Relaxed point defects in Ag2CdGeSeTe3 (P1)

Each is one defect in a periodic cell, named by the atoms that it adds and removes. Nearby atoms may have rearranged, and its site needn't be the most stable one. Unless it was free, the lattice is the bulk crystal's, which may come from another functional.

One Se vacancy (Ag12Cd6Ge6Se5Te18, charge -2), relaxed in r2SCAN+rVV10:
47
Lattice="-9.4664 3.2093 6.0683 -9.4726 -3.1553 -6.1063 0.0359 -12.577 -0.0794" pbc="T T T"
Te -11.007 -11.254 -4.681
Se -7.834 -7.824 -4.729
Te -11.296 -5.032 -4.405
Cd -7.244 -2.007 -3.331
Ag -9.269 -12.83 -3.196
Cd -6.223 -9.362 -3.189
Cd -12.542 -9.38 -3.149
Ag -9.081 -6.24 -3.051
Cd -12.695 -2.907 -3.104
Te -4.635 -1.764 -1.684
Te -7.944 -10.97 -1.601
Te -10.815 -7.821 -1.553
Te -4.456 -7.809 -1.62
Te -14.088 -10.964 -1.455
Te -7.807 -4.436 -1.484
Te -14.273 -4.538 -1.409
Te -11.002 -1.538 -1.32
Ge -3.176 -9.496 -0.067
Ag -18.82 -6.36 -0.137
Ag -6.311 -6.372 -0.087
Ag -0.32 -0.466 -0.066
Ag -6.271 -0.161 -0.132
Ge -9.47 -9.499 -0.035
Ag -12.547 -6.286 -0.02
Ge -3.28 -3.26 -0.027
Ge -9.517 -3.224 0.04
Ge -15.956 -9.762 0.146
Ge -15.887 -3.127 0.093
Ag -12.839 -0.25 0.311
Se -4.641 -10.925 1.205
Se -10.94 -10.898 1.276
Te -14.236 -8.003 1.377
Se -4.616 -4.718 1.352
Se -10.998 -4.532 1.412
Te -7.971 -7.945 1.496
Te -7.965 -1.686 1.52
Te -14.805 -1.477 1.807
Ag -12.525 -2.717 2.609
Ag -5.964 -9.317 2.831
Ag -12.38 -9.397 2.912
Ag -6.003 -3.113 2.907
Cd -9.429 -6.001 2.994
Cd -9.48 0.223 2.979
Te -10.979 -7.757 4.623
Te -7.541 -4.733 4.558
Te -11.064 -1.469 4.601
Te -7.705 1.694 4.613

One Se vacancy (Ag12Cd6Ge6Se5Te18, charge -1, atomic moments summing to 0.6 μB), relaxed in r2SCAN+rVV10:
47
Lattice="-9.4664 3.2093 6.0683 -9.4726 -3.1553 -6.1063 0.0359 -12.577 -0.0794" pbc="T T T"
Se -7.834 -7.809 -4.748
Te -11.071 -11.244 -4.597
Te -11.318 -5.047 -4.444
Cd -7.166 -2.073 -3.39
Ag -9.191 -12.759 -3.183
Cd -6.23 -9.287 -3.179
Cd -12.647 -9.352 -3.109
Ag -9.115 -6.257 -3.073
Cd -12.718 -2.934 -3.136
Te -4.603 -1.755 -1.703
Te -7.867 -10.942 -1.551
Te -10.823 -7.847 -1.563
Te -4.428 -7.792 -1.609
Te -7.82 -4.408 -1.585
Te -14.165 -10.946 -1.372
Te -14.262 -4.558 -1.405
Te -10.96 -1.55 -1.417
Ag -18.886 -6.388 -0.075
Ag -6.323 -6.343 -0.132
Ag -0.344 -0.515 -0.129
Ag -6.227 -0.199 -0.105
Ge -9.473 -9.506 -0.042
Ge -3.181 -9.498 -0.046
Ag -12.545 -6.314 -0.014
Ge -3.311 -3.291 -0.027
Ge -9.511 -3.222 -0.002
Ge -15.87 -3.125 0.081
Ge -15.957 -9.701 0.239
Ag -12.757 -0.239 0.249
Se -4.665 -10.904 1.224
Se -10.923 -10.895 1.281
Te -14.236 -7.992 1.438
Se -4.685 -4.712 1.354
Se -10.978 -4.545 1.37
Te -7.96 -7.938 1.454
Te -7.973 -1.705 1.509
Te -14.74 -1.468 1.756
Ag -12.491 -2.752 2.611
Ag -12.337 -9.374 2.932
Ag -5.98 -9.291 2.862
Cd -9.424 -6.01 2.974
Ag -6.051 -3.123 2.951
Cd -9.482 0.196 2.985
Te -7.584 -4.747 4.637
Te -11.077 -1.485 4.614
Te -7.701 1.673 4.595
Te -10.956 -7.738 4.652

One Te vacancy (Ag12Cd6Ge6Se6Te17, charge +2), loosely relaxed in r2SCAN+rVV10:
47
Lattice="-9.4664 3.2093 6.0683 -9.4726 -3.1553 -6.1063 0.0359 -12.577 -0.0794" pbc="T T T"
Ag -9.549 -3.345 -6.012
Se -7.71 -7.948 -4.937
Se -7.845 -14.131 -4.812
Te -11.234 -11.247 -4.478
Te -11.307 -4.876 -4.527
Ag -9.55 -6.757 -3.726
Cd -5.938 -2.796 -3.521
Ag -9.063 -12.435 -3.257
Cd -6.231 -9.205 -3.141
Cd -12.64 -9.144 -3.094
Cd -12.674 -2.761 -3.08
Te -4.32 -7.806 -1.653
Te -14.251 -4.538 -1.592
Te -14.241 -10.834 -1.504
Te -7.863 -10.8 -1.474
Te -10.827 -7.704 -1.502
Te -10.865 -1.365 -1.475
Te -4.718 -1.567 -1.373
Ge -15.929 -9.454 -0.075
Ge -3.163 -9.53 -0.057
Ag -12.923 -6.483 -0.144
Ge -15.866 -3.16 -0.095
Ge -9.551 -9.445 -0.024
Ge -3.293 -3.253 0.004
Ag -0.203 -6.461 0.054
Ag -6.524 -0.058 0.135
Ag -12.789 -0.035 0.117
Ag -5.942 -6.852 0.289
Ge -10.306 -2.636 0.703
Se -10.949 -4.874 1.04
Se -4.679 -10.9 1.196
Se -10.961 -10.882 1.282
Se -4.725 -4.688 1.283
Te -14.382 -8.07 1.518
Te -8.064 -7.94 1.517
Te -14.296 -1.888 1.588
Te -8.091 -1.751 1.679
Ag -5.971 -9.255 2.738
Ag -11.979 -3.163 2.735
Ag -12.446 -9.474 2.922
Ag -6.029 -3.184 2.938
Cd -9.551 -6.043 3.019
Cd -9.403 0.4 3.033
Te -11.057 -7.801 4.584
Te -7.777 -4.593 4.58
Te -11.059 -1.366 4.579
Te -7.618 1.799 4.613

One Te vacancy (Ag12Cd6Ge6Se6Te17, charge -2), loosely relaxed in r2SCAN+rVV10:
47
Lattice="-9.4664 3.2093 6.0683 -9.4726 -3.1553 -6.1063 0.0359 -12.577 -0.0794" pbc="T T T"
Ag -9.6 -3.341 -5.834
Se -7.71 -7.816 -4.8
Se -7.863 -14.009 -4.729
Te -11.168 -11.114 -4.712
Te -11.41 -4.86 -4.371
Ag -9.198 -6.148 -3.421
Cd -12.698 -9.225 -3.229
Ag -9.72 -12.896 -3.072
Cd -6.451 -9.52 -3.146
Cd -6.462 -3.059 -3.072
Cd -11.639 -2.212 -2.758
Te -14.375 -10.922 -1.699
Te -10.836 -7.83 -1.654
Te -13.963 -4.231 -1.664
Te -8.108 -11.176 -1.535
Te -4.726 -7.978 -1.513
Te -4.648 -1.562 -1.501
Te -8.134 -4.563 -1.437
Ag -12.655 -6.181 -0.199
Ge -15.877 -9.472 -0.079
Ge -9.59 -9.538 -0.113
Ag -6.461 -6.314 -0.061
Ge -9.953 -2.946 -0.135
Ge -3.25 -9.547 -0.027
Ge -15.714 -3.183 -0.044
Ge -3.259 -3.191 0.022
Ag -12.817 -12.291 0.1
Ag -6.277 -0.022 0.202
Se -10.928 -10.96 1.312
Te -14.245 -7.956 1.311
Se -4.759 -4.61 1.286
Se -4.398 -11.053 1.396
Te -8.014 -8.131 1.437
Se -10.988 -4.709 1.372
Te -8.011 -1.812 1.506
Te -14.248 -1.667 1.533
Ag -6.126 -9.704 2.758
Ag -12.427 -9.402 2.865
Cd -9.458 -6.122 2.92
Ag -12.455 -3.288 2.976
Ag -5.881 -2.906 2.977
Cd -9.365 0.097 2.974
Te -7.627 -4.61 4.457
Te -11.043 -7.774 4.611
Te -11.153 -1.435 4.567
Te -7.781 1.633 4.728
Ag -9.419 -3.122 5.978

One Te vacancy (Ag12Cd6Ge6Se6Te17, charge +1, atomic moments summing to 0.7 μB), loosely relaxed in r2SCAN+rVV10:
47
Lattice="-9.4664 3.2093 6.0683 -9.4726 -3.1553 -6.1063 0.0359 -12.577 -0.0794" pbc="T T T"
Ag -9.572 -3.357 -6.001
Se -7.706 -7.939 -4.918
Se -7.823 -14.125 -4.847
Te -11.22 -11.204 -4.543
Te -11.316 -4.888 -4.508
Ag -9.57 -6.793 -3.703
Cd -5.915 -2.777 -3.544
Ag -9.069 -12.436 -3.317
Cd -6.233 -9.238 -3.151
Cd -12.626 -9.149 -3.122
Cd -12.712 -2.79 -3.068
Te -4.417 -7.824 -1.575
Te -10.826 -1.421 -1.619
Te -14.2 -10.846 -1.504
Te -7.89 -10.809 -1.504
Te -10.852 -7.714 -1.48
Te -14.245 -4.567 -1.548
Te -4.679 -1.564 -1.391
Ge -15.896 -9.451 -0.103
Ge -15.862 -3.155 -0.093
Ge -9.562 -9.466 -0.029
Ge -3.183 -9.537 -0.042
Ag -12.85 -6.408 -0.01
Ag -0.15 -6.446 0.013
Ge -3.271 -3.26 0.003
Ag -12.692 -0.104 0.028
Ag -6.498 -0.041 0.094
Ag -6.006 -6.842 0.389
Ge -10.537 -2.438 0.814
Se -10.937 -4.832 1.092
Se -4.693 -10.906 1.208
Se -10.94 -10.923 1.281
Se -4.728 -4.67 1.292
Te -14.358 -8.088 1.52
Te -8.121 -7.984 1.581
Te -14.279 -1.869 1.561
Te -8.076 -1.77 1.55
Ag -5.974 -9.263 2.763
Ag -12.391 -9.479 2.914
Ag -12.072 -3.212 2.878
Ag -6.059 -3.111 2.895
Cd -9.585 -5.989 3.011
Cd -9.311 0.317 2.973
Te -7.736 -4.595 4.545
Te -11.053 -7.781 4.595
Te -11.025 -1.346 4.599
Te -7.637 1.792 4.621

One Te vacancy (Ag12Cd6Ge6Se6Te17, charge -1, atomic moments summing to 0.6 μB), loosely relaxed in r2SCAN+rVV10:
47
Lattice="-9.4664 3.2093 6.0683 -9.4726 -3.1553 -6.1063 0.0359 -12.577 -0.0794" pbc="T T T"
Ag -9.596 -3.299 -5.882
Se -7.688 -7.836 -4.799
Se -7.858 -14.018 -4.709
Te -11.151 -11.172 -4.621
Te -11.338 -4.853 -4.374
Ag -9.178 -6.208 -3.403
Cd -12.706 -9.239 -3.191
Cd -6.421 -9.526 -3.135
Cd -6.393 -3.041 -3.084
Ag -9.747 -12.983 -3.002
Cd -11.82 -2.29 -2.644
Te -14.423 -10.915 -1.686
Te -14.021 -4.244 -1.68
Te -10.829 -7.845 -1.639
Te -8.099 -11.187 -1.531
Te -4.692 -7.975 -1.495
Te -8.082 -4.576 -1.472
Te -4.632 -1.528 -1.463
Ge -9.867 -2.942 -0.262
Ag -12.687 -6.203 -0.245
Ge -9.583 -9.55 -0.102
Ge -15.914 -9.447 -0.074
Ag -6.436 -6.324 -0.054
Ge -3.207 -9.546 -0.018
Ag 0.01 -6.353 -0.035
Ge -15.739 -3.161 -0.034
Ge -3.246 -3.163 0.04
Ag -12.836 -12.255 0.102
Ag -6.274 0.018 0.23
Se -11.001 -4.625 1.237
Se -10.928 -10.966 1.315
Te -14.245 -7.966 1.308
Se -4.728 -4.602 1.292
Se -4.345 -11.041 1.449
Te -8.029 -8.109 1.44
Te -8.043 -1.809 1.452
Te -14.219 -1.676 1.522
Ag -6.151 -9.694 2.73
Cd -9.487 -6.041 2.836
Ag -12.418 -9.402 2.868
Ag -5.917 -2.936 2.943
Ag -12.417 -3.312 2.973
Cd -9.39 0.075 2.983
Te -7.675 -4.587 4.461
Te -11.022 -7.73 4.561
Te -11.161 -1.446 4.601
Te -7.793 1.635 4.707

One Ag vacancy (Ag11Cd6Ge6Se6Te18, charge -1), loosely relaxed in r2SCAN+rVV10:
47
Lattice="-9.4664 3.2093 6.0683 -9.4726 -3.1553 -6.1063 0.0359 -12.577 -0.0794" pbc="T T T"
Ag -9.554 -9.698 -5.955
Ag -9.411 -3.146 -5.929
Se -7.811 -7.824 -4.757
Se -7.896 -13.875 -4.663
Te -11.215 -4.838 -4.54
Te -11.107 -11.42 -4.433
Cd -12.548 -9.314 -3.214
Ag -9.22 -6.24 -3.224
Cd -6.423 -2.921 -3.163
Cd -12.675 -2.832 -3.085
Cd -6.412 -9.367 -3.045
Te -8.23 -11.023 -1.719
Te -10.7 -1.473 -1.677
Te -14.205 -10.891 -1.501
Te -4.564 -7.861 -1.544
Te -10.862 -7.802 -1.533
Te -14.247 -4.551 -1.499
Te -4.586 -1.561 -1.491
Te -7.908 -4.625 -1.447
Ag -6.461 -12.568 -0.204
Ge -9.524 -9.505 -0.06
Ag -12.548 -0.167 -0.085
Ge -15.873 -9.504 -0.033
Ge -3.234 -9.484 0.011
Ag -6.321 -6.396 0.028
Ag -12.668 -6.34 -0.03
Ge -15.876 -3.176 0.005
Ge -9.576 -3.163 -0.048
Ge -3.239 -3.198 0.035
Se -4.717 -10.944 1.215
Se -10.968 -10.903 1.274
Se -11.005 -4.569 1.288
Se -4.636 -4.645 1.352
Te -14.333 -7.976 1.461
Te -8.032 -8.021 1.513
Te -8.029 -1.703 1.505
Te -14.34 -1.642 1.486
Ag -12.37 -9.349 2.846
Ag -6.032 -9.403 2.873
Cd -9.522 -6.046 2.934
Ag -6.073 -3.092 2.898
Ag -12.396 -3.025 2.893
Cd -9.527 0.185 3.004
Te -11.075 -7.713 4.606
Te -7.71 -4.648 4.565
Te -7.753 1.652 4.626
Te -11.065 -1.48 4.712

One Cd vacancy (Ag12Cd5Ge6Se6Te18, charge -2), relaxed in r2SCAN+rVV10:
47
Lattice="-9.4664 3.2093 6.0683 -9.4726 -3.1553 -6.1063 0.0359 -12.577 -0.0794" pbc="T T T"
Ag -9.483 -9.619 -6.08
Ag -9.352 -3.152 -5.91
Se -7.86 -7.814 -4.782
Se -7.583 -14.177 -4.622
Te -11.201 -11.209 -4.563
Te -11.145 -4.893 -4.539
Ag -9.196 -12.664 -3.288
Cd -12.703 -9.233 -3.134
Cd -6.335 -9.246 -3.137
Ag -9.079 -6.195 -3.083
Cd -12.655 -2.934 -3.135
Te -7.811 -4.295 -1.66
Te -4.707 -1.9 -1.71
Te -10.821 -7.817 -1.587
Te -4.501 -7.773 -1.59
Te -7.914 -10.952 -1.512
Te -14.256 -4.57 -1.464
Te -14.208 -10.916 -1.438
Te -10.96 -1.5 -1.417
Ag -6.452 -6.246 -0.213
Ge -9.546 -3.259 -0.052
Ag -6.223 -0.237 -0.115
Ge -15.914 -9.514 0
Ge -9.528 -9.496 -0.047
Ge -3.25 -9.492 -0.048
Ag -12.62 -6.359 -0.038
Ge -3.233 -3.148 -0.028
Ge -15.844 -3.142 0.066
Ag -12.803 -0.249 0.249
Se -4.691 -10.932 1.236
Se -10.992 -10.852 1.288
Se -11.04 -4.567 1.34
Se -4.654 -4.609 1.294
Te -7.992 -7.934 1.42
Te -14.329 -7.97 1.452
Te -8.062 -1.692 1.479
Te -14.727 -1.529 1.771
Ag -12.487 -2.798 2.662
Ag -6.057 -9.345 2.856
Cd -9.564 -6.1 2.946
Ag -6.079 -3.049 2.85
Ag -12.513 -9.46 2.99
Cd -9.535 0.206 2.975
Te -7.701 -4.679 4.514
Te -11.087 -7.787 4.627
Te -11.077 -1.464 4.64
Te -7.729 1.623 4.591

One Ge vacancy (Ag12Cd6Ge5Se6Te18, charge -4), loosely relaxed in r2SCAN+rVV10:
47
Lattice="-9.4664 3.2093 6.0683 -9.4726 -3.1553 -6.1063 0.0359 -12.577 -0.0794" pbc="T T T"
Ag -9.402 -3.196 -5.877
Se -7.786 -14.076 -4.821
Se -7.785 -7.813 -4.75
Te -11.088 -11.147 -4.66
Te -11.197 -4.877 -4.594
Cd -6.087 -9.325 -3.252
Ag -9.21 -12.683 -3.234
Ag -9.227 -6.268 -3.194
Cd -12.709 -2.996 -3.077
Cd -6.589 -2.914 -3.067
Cd -12.749 -9.495 -3.05
Te -4.475 -1.586 -1.652
Te -7.92 -10.842 -1.607
Te -10.89 -7.863 -1.577
Te -14.449 -10.76 -1.351
Te -4.562 -7.804 -1.435
Te -14.275 -4.675 -1.443
Te -10.976 -1.506 -1.442
Te -7.925 -4.71 -1.33
Ag -6.217 -12.622 -0.262
Ag -12.788 -12.54 -0.156
Ge -9.517 -9.484 -0.033
Ge -3.144 -9.51 -0.035
Ge -15.865 -3.171 -0.009
Ge -9.601 -3.193 0.008
Ge -3.277 -3.236 0.003
Ag -12.721 -6.596 0.14
Ag -6.32 -6.438 0.248
Se -4.628 -10.93 1.242
Se -11.008 -10.866 1.277
Se -11.109 -4.608 1.255
Te -14.565 -8.169 1.36
Se -4.645 -4.586 1.433
Te -8.033 -1.565 1.379
Te -8.107 -8.052 1.648
Te -14.418 -1.656 1.561
Ag -12.395 -9.048 2.684
Ag -5.859 -9.301 2.879
Ag -6.307 -3.077 2.905
Ag -12.423 -3.024 2.899
Cd -9.493 -5.804 2.974
Cd -9.529 0.259 2.981
Te -10.987 -7.699 4.571
Te -7.556 -4.863 4.553
Te -7.688 1.666 4.569
Te -11.029 -1.459 4.66
Ag -9.284 -3.285 5.889

One Ge vacancy (Ag12Cd6Ge5Se6Te18, charge -3, atomic moments summing to 0.7 μB), loosely relaxed in r2SCAN+rVV10:
47
Lattice="-9.4664 3.2093 6.0683 -9.4726 -3.1553 -6.1063 0.0359 -12.577 -0.0794" pbc="T T T"
Ag -9.383 -3.178 -5.933
Se -7.795 -14.04 -4.849
Se -7.798 -7.819 -4.741
Te -11.104 -11.174 -4.616
Te -11.162 -4.869 -4.615
Ag -9.218 -12.722 -3.206
Cd -6.128 -9.346 -3.224
Ag -9.24 -6.273 -3.179
Cd -12.69 -3.007 -3.101
Cd -6.591 -2.876 -3.084
Cd -12.765 -9.473 -3.045
Te -7.93 -10.883 -1.581
Te -10.908 -7.859 -1.565
Te -4.476 -1.58 -1.649
Te -4.568 -7.804 -1.46
Te -14.553 -10.674 -1.376
Te -14.243 -4.666 -1.422
Te -11.007 -1.507 -1.413
Te -7.933 -4.681 -1.347
Ag -12.861 -12.496 -0.165
Ag -18.787 -6.468 -0.129
Ag -6.266 -0.083 -0.133
Ge -9.541 -9.498 -0.047
Ge -3.156 -9.498 -0.039
Ge -15.881 -3.182 -0.011
Ge -9.597 -3.195 0.017
Ge -3.241 -3.228 -0.008
Ag -12.694 -6.538 0.179
Ag -6.335 -6.435 0.207
Se -4.621 -10.929 1.241
Se -11.047 -10.881 1.252
Te -14.565 -8.139 1.346
Se -11.026 -4.617 1.329
Se -4.623 -4.61 1.377
Te -8.037 -1.619 1.446
Te -14.437 -1.639 1.546
Te -8.076 -8.093 1.623
Ag -12.412 -9.077 2.668
Ag -5.84 -9.295 2.875
Ag -6.171 -3.055 2.858
Ag -12.444 -3.021 2.873
Cd -9.412 -5.912 3.007
Cd -9.551 0.267 2.976
Te -7.683 1.657 4.543
Te -11.013 -7.708 4.563
Te -7.494 -4.771 4.552
Te -11.022 -1.478 4.646

One interstitial Se atom (Ag12Cd6Ge6Se7Te18, charge -2), relaxed in r2SCAN+rVV10:
49
Lattice="-9.4664 3.2093 6.0683 -9.4726 -3.1553 -6.1063 0.0359 -12.577 -0.0794" pbc="T T T"
Ag -9.44 -3.386 -6.003
Ag -9.01 -9.954 -5.842
Se -7.934 -14.225 -4.677
Se -7.766 -7.859 -4.661
Te -11.126 -11.225 -4.564
Te -11.18 -4.98 -4.586
Cd -6.095 -9.256 -3.103
Ag -9.271 -6.341 -3.123
Cd -12.78 -3.184 -3.105
Ag -9.281 -12.687 -3.048
Cd -12.72 -9.495 -2.993
Cd -6.46 -3.025 -3.043
Se -16.018 -9.149 -1.853
Te -7.876 -10.863 -1.563
Te -4.392 -1.747 -1.644
Te -10.87 -7.945 -1.483
Te -14.435 -4.828 -1.537
Te -11.072 -1.666 -1.539
Te -4.499 -7.794 -1.365
Te -14.117 -11.172 -1.302
Te -7.92 -4.763 -1.338
Ag -6.03 -12.625 -0.389
Ag -12.877 -6.653 -0.074
Ge -9.679 -3.296 -0.084
Ge -3.153 -9.546 0.024
Ge -3.197 -3.383 0.012
Ge -15.868 -3.264 0.002
Ge -9.47 -9.549 0.053
Ag -6.339 -6.464 0.275
Ag -12.577 -0.292 0.307
Ge -16.768 -8.756 0.433
Se -11.314 -4.647 1.05
Te -8.214 -1.358 0.953
Se -4.606 -11.043 1.213
Se -10.927 -10.965 1.357
Se -4.648 -4.62 1.478
Te -14.371 -8.181 1.633
Te -8.049 -8.108 1.728
Te -14.422 -1.847 1.674
Ag -6.178 -2.617 2.27
Cd -9.775 -6.007 2.714
Ag -5.818 -9.495 2.883
Ag -12.184 -9.307 2.909
Ag -12.263 -3.092 2.955
Cd -9.514 0.046 3.069
Te -8.288 -3.924 3.71
Te -7.668 1.561 4.565
Te -10.93 -7.684 4.653
Te -10.91 -1.656 4.835

One interstitial Se atom (Ag12Cd6Ge6Se7Te18, charge -1, atomic moments summing to 0.7 μB), relaxed in r2SCAN+rVV10:
49
Lattice="-9.4664 3.2093 6.0683 -9.4726 -3.1553 -6.1063 0.0359 -12.577 -0.0794" pbc="T T T"
Ag -9.475 -3.342 -6.055
Ag -8.999 -9.979 -5.812
Se -7.92 -14.152 -4.774
Te -11.117 -11.253 -4.567
Se -7.778 -7.866 -4.647
Te -11.175 -4.969 -4.601
Ag -9.221 -12.662 -3.071
Ag -9.281 -6.327 -3.128
Cd -12.752 -3.139 -3.138
Cd -6.463 -2.931 -3.072
Cd -12.654 -9.483 -3.006
Cd -6.148 -9.252 -3.043
Se -15.881 -9.228 -1.872
Te -4.42 -1.722 -1.596
Te -11.03 -1.624 -1.562
Te -7.872 -10.906 -1.482
Te -10.871 -7.925 -1.463
Te -14.37 -4.78 -1.512
Te -14.084 -11.208 -1.366
Te -4.499 -7.775 -1.378
Te -7.912 -4.716 -1.387
Ag -6.185 -0.18 -0.169
Ge -9.707 -3.319 -0.126
Ge -3.166 -9.541 0.001
Ag -12.907 -6.679 -0.046
Ge -3.197 -3.391 0.018
Ge -15.88 -3.272 0.009
Ge -9.494 -9.553 0.063
Ag -6.37 -6.454 0.234
Ge -16.707 -8.742 0.336
Ag -12.572 -0.357 0.327
Se -11.297 -4.655 1.052
Te -8.257 -1.504 1.14
Se -4.611 -11.057 1.172
Se -10.977 -10.971 1.342
Se -4.633 -4.661 1.461
Te -14.429 -8.173 1.665
Te -8.047 -8.111 1.713
Te -14.468 -1.818 1.68
Ag -6.066 -2.649 2.316
Cd -9.696 -5.959 2.706
Ag -5.848 -9.539 2.853
Ag -12.211 -9.329 2.918
Ag -12.293 -3.072 2.91
Cd -9.596 0.1 3.126
Te -8.241 -3.843 3.75
Te -10.944 -7.644 4.588
Te -7.681 1.557 4.571
Te -10.939 -1.681 4.838

One interstitial Te atom (Ag12Cd6Ge6Se6Te19, charge -2), loosely relaxed in r2SCAN+rVV10:
49
Lattice="-9.4664 3.2093 6.0683 -9.4726 -3.1553 -6.1063 0.0359 -12.577 -0.0794" pbc="T T T"
Te -11.059 -11.108 -4.883
Se -7.791 -7.806 -4.776
Te -11.208 -4.944 -4.69
Se -8.716 -2.359 -4.013
Ag -9.12 -12.377 -3.445
Cd -12.446 -9.196 -3.343
Cd -6.173 -9.24 -3.157
Ag -9.145 -6.169 -3.24
Cd -12.452 -2.858 -3.152
Cd -6.565 -3.327 -2.888
Te -14.016 -10.891 -1.86
Te -4.695 -1.619 -1.653
Te -10.808 -7.766 -1.592
Te -7.934 -10.81 -1.512
Te -14.108 -4.505 -1.537
Te -4.589 -7.771 -1.412
Te -10.815 -1.469 -1.384
Te -7.912 -4.988 -1.062
Ge -3.175 -9.538 -0.12
Ge -15.862 -3.221 -0.086
Ag -6.47 -0.165 -0.13
Ag -12.807 -0.108 -0.109
Te -16.234 -11.177 0.033
Ge -9.589 -9.461 -0.033
Ag -12.536 -6.241 -0.048
Ge -9.537 -3.261 0.021
Ge -3.364 -3.201 -0.046
Ag -6.309 -6.744 0.488
Ge -16.772 -8.749 0.721
Se -4.517 -11.126 1.056
Se -11.11 -10.894 1.147
Te -14.275 -7.855 1.343
Se -4.7 -4.638 1.319
Se -10.948 -4.631 1.39
Te -14.391 -1.737 1.485
Te -8.079 -1.676 1.505
Te -8.142 -8.287 1.794
Ag -5.737 -9.548 2.669
Ag -12.465 -9.344 2.779
Ag -12.474 -3.136 2.842
Ag -5.928 -2.869 2.753
Cd -9.635 0.27 2.846
Cd -9.312 -5.952 3.019
Te -11.036 -7.699 4.426
Te -7.57 -4.407 4.422
Te -7.638 1.509 4.359
Te -11.213 -1.347 4.493
Ag -9.411 -2.927 5.804
Ag -9.57 2.926 5.802

One interstitial Te atom (Ag12Cd6Ge6Se6Te19, charge -1, atomic moments summing to 0.7 μB), loosely relaxed in r2SCAN+rVV10:
49
Lattice="-9.4664 3.2093 6.0683 -9.4726 -3.1553 -6.1063 0.0359 -12.577 -0.0794" pbc="T T T"
Te -10.999 -11.18 -4.765
Se -7.792 -7.782 -4.743
Te -11.219 -4.941 -4.692
Se -8.655 -2.413 -4.055
Ag -8.986 -12.543 -3.393
Cd -12.435 -9.178 -3.392
Ag -9.148 -6.12 -3.227
Cd -12.498 -2.879 -3.192
Cd -6.174 -9.191 -3.12
Cd -6.514 -3.341 -2.885
Te -13.994 -10.9 -1.885
Te -10.811 -7.759 -1.62
Te -4.72 -1.588 -1.624
Te -7.913 -10.822 -1.518
Te -14.117 -4.524 -1.534
Te -10.82 -1.469 -1.455
Te -4.567 -7.752 -1.364
Te -7.886 -4.978 -1.063
Te -16.263 -11.223 -0.138
Ge -9.606 -9.463 -0.066
Ge -3.134 -9.518 -0.097
Ag -12.537 -6.263 -0.078
Ge -15.857 -3.224 -0.073
Ge -3.372 -3.187 -0.054
Ag -6.497 -0.17 -0.074
Ag -12.777 -0.094 -0.118
Ge -9.517 -3.242 -0.018
Ag -6.3 -6.746 0.53
Ge -16.672 -8.807 0.694
Se -4.521 -11.084 1.053
Se -11.116 -10.884 1.142
Se -10.959 -4.602 1.337
Se -4.707 -4.62 1.319
Te -14.266 -7.826 1.398
Te -14.363 -1.722 1.458
Te -8.102 -1.707 1.548
Te -8.194 -8.278 1.786
Ag -5.803 -9.493 2.609
Ag -12.46 -9.375 2.818
Ag -5.959 -2.903 2.787
Ag -12.476 -3.158 2.852
Cd -9.661 0.283 2.855
Cd -9.321 -5.899 2.97
Te -11.034 -7.66 4.402
Te -7.637 1.493 4.366
Te -7.643 -4.347 4.507
Te -11.232 -1.351 4.495
Ag -9.619 2.909 5.74
Ag -9.511 -2.909 5.924

One interstitial Ag atom (Ag13Cd6Ge6Se6Te18, charge +1), loosely relaxed in r2SCAN+rVV10:
49
Lattice="-9.4664 3.2093 6.0683 -9.4726 -3.1553 -6.1063 0.0359 -12.577 -0.0794" pbc="T T T"
Ag -9.586 -3.465 -6.008
Se -7.879 -14.128 -4.856
Se -7.681 -7.862 -4.735
Te -11.196 -11.144 -4.567
Te -11.417 -4.95 -4.43
Ag -9.184 -12.512 -3.308
Ag -9.186 -6.253 -3.273
Cd -12.721 -9.227 -3.135
Cd -6.414 -2.909 -3.091
Cd -6.277 -9.383 -2.975
Cd -12.723 -2.745 -3.004
Te -10.831 -7.846 -1.606
Te -14.235 -10.896 -1.463
Te -4.531 -7.83 -1.481
Te -14.147 -4.615 -1.466
Te -7.945 -4.623 -1.47
Te -10.813 -1.477 -1.473
Te -4.613 -1.498 -1.492
Te -7.944 -10.979 -1.422
Ge -15.907 -9.481 -0.047
Ge -9.58 -9.504 -0.038
Ge -3.201 -9.504 0.005
Ag -12.628 -6.475 -0.032
Ag -6.435 -6.459 0.004
Ag -0.094 -6.295 0.015
Ge -15.754 -3.191 -0.013
Ge -9.57 -3.224 0.009
Ge -3.434 -3.241 0.029
Ag -6.419 -0.187 0.122
Ag -12.654 -0.103 0.072
Se -11.021 -10.882 1.292
Se -4.686 -10.917 1.253
Se -10.965 -4.713 1.258
Se -4.81 -4.694 1.323
Te -14.357 -8.016 1.481
Te -8.113 -8.02 1.536
Te -8.09 -1.792 1.634
Te -14.363 -1.668 1.575
Ag -5.96 -9.199 2.712
Ag -12.451 -3.251 2.731
Ag -12.359 -9.295 2.868
Cd -9.527 0.243 2.946
Cd -9.503 -6.042 3.026
Ag -6.03 -3.09 2.954
Te -11.296 -1.458 4.54
Te -7.606 1.671 4.542
Te -7.722 -4.596 4.598
Te -11.039 -7.746 4.655
Ag -9.482 0.068 6.025
